Relaxed structures: In0.125Al0.3125Ga0.5625P/AlAs on GaAs(001)

Each layer is strained to the substrate's lattice, and an alloy is one quasirandom cell.

A superlattice of the two layers (Al33As24Ga13In2P24), relaxed in r2SCAN:
96
Lattice="7.9917 0 0 0 7.9917 0 0 0 33.1007" pbc="T T T"
Ga 3.994 3.998 0.629
Ga 0.003 3.998 0.666
Al 0.004 7.989 0.686
Ga 3.995 7.988 0.675
P 2.021 3.999 1.976
P 5.973 4.006 1.957
P 2.001 7.987 2.019
P 5.992 7.981 2
Al 2.02 2.018 3.306
Ga 5.974 2.02 3.272
Al 2.019 5.971 3.322
Al 5.973 5.972 3.317
P 7.973 2.09 4.549
P 4.019 1.997 4.641
P 7.989 5.891 4.587
P 3.999 5.991 4.681
Al 4.019 0.018 6
In 7.968 0.014 5.99
Ga 4.013 3.973 5.991
Ga 7.968 3.97 5.981
P 1.994 3.9 7.272
P 2.096 0.102 7.357
P 5.99 3.991 7.359
P 5.897 7.987 7.448
Ga 2.015 2.022 8.721
Ga 5.977 2.015 8.729
In 2.01 5.973 8.724
Ga 5.973 5.969 8.737
P 0 2.003 10.041
P 3.997 2.022 10.075
P 7.893 5.991 10.126
P 4.088 5.974 10.16
Ga 4.016 0.021 11.408
Al 7.973 0.02 11.396
Ga 4.015 3.977 11.444
Ga 7.972 3.977 11.404
P 1.994 0.004 12.707
P 5.998 0.023 12.744
P 1.989 3.994 12.728
P 6.003 3.977 12.764
Al 1.995 1.995 14.041
Al 1.995 5.999 14.034
Al 5.997 6 14.05
Ga 5.996 1.997 14.081
P 0.011 1.996 15.388
P 3.985 1.999 15.381
P 0.004 5.999 15.368
P 3.992 5.995 15.362
Al 0.003 4.001 16.694
Al 3.993 4 16.693
Al 0.004 7.99 16.702
Al 3.994 7.989 16.693
As 5.992 -0.001 18.114
As 1.999 3.999 18.118
As 5.994 3.998 18.112
As 2.001 7.99 18.121
Al 1.999 2 19.538
Al 5.994 1.999 19.534
Al 1.999 5.994 19.542
Al 5.994 5.994 19.536
As 0 1.999 20.96
As 3.997 1.999 20.96
As 3.998 5.994 20.963
As 7.991 5.995 20.962
Al 0 0.001 22.384
Al 3.997 0.001 22.384
Al 0 3.996 22.384
Al 3.997 3.996 22.384
As 1.999 0.001 23.808
As 5.994 0.001 23.809
As 1.999 3.996 23.806
As 5.994 3.996 23.807
Al 1.999 1.999 25.23
Al 5.994 1.999 25.23
Al 1.999 5.994 25.23
Al 5.994 5.994 25.231
As 0 2 26.652
As 3.997 1.999 26.654
As 0.001 5.992 26.652
As 3.997 5.993 26.655
Al 0 0.001 28.071
Al 3.997 0.001 28.077
Al 0 3.995 28.078
Al 3.997 3.996 28.081
As 1.995 0.001 29.495
As 5.998 0.001 29.498
As 1.998 3.994 29.503
As 5.995 3.995 29.505
Al 1.993 1.995 30.924
Al 6 1.995 30.927
Al 1.993 5.997 30.919
Al 6 5.997 30.924
As 3.995 1.986 32.333
As 0.003 6.002 32.347
As 3.994 6.004 32.326
As 0.002 1.989 32.354
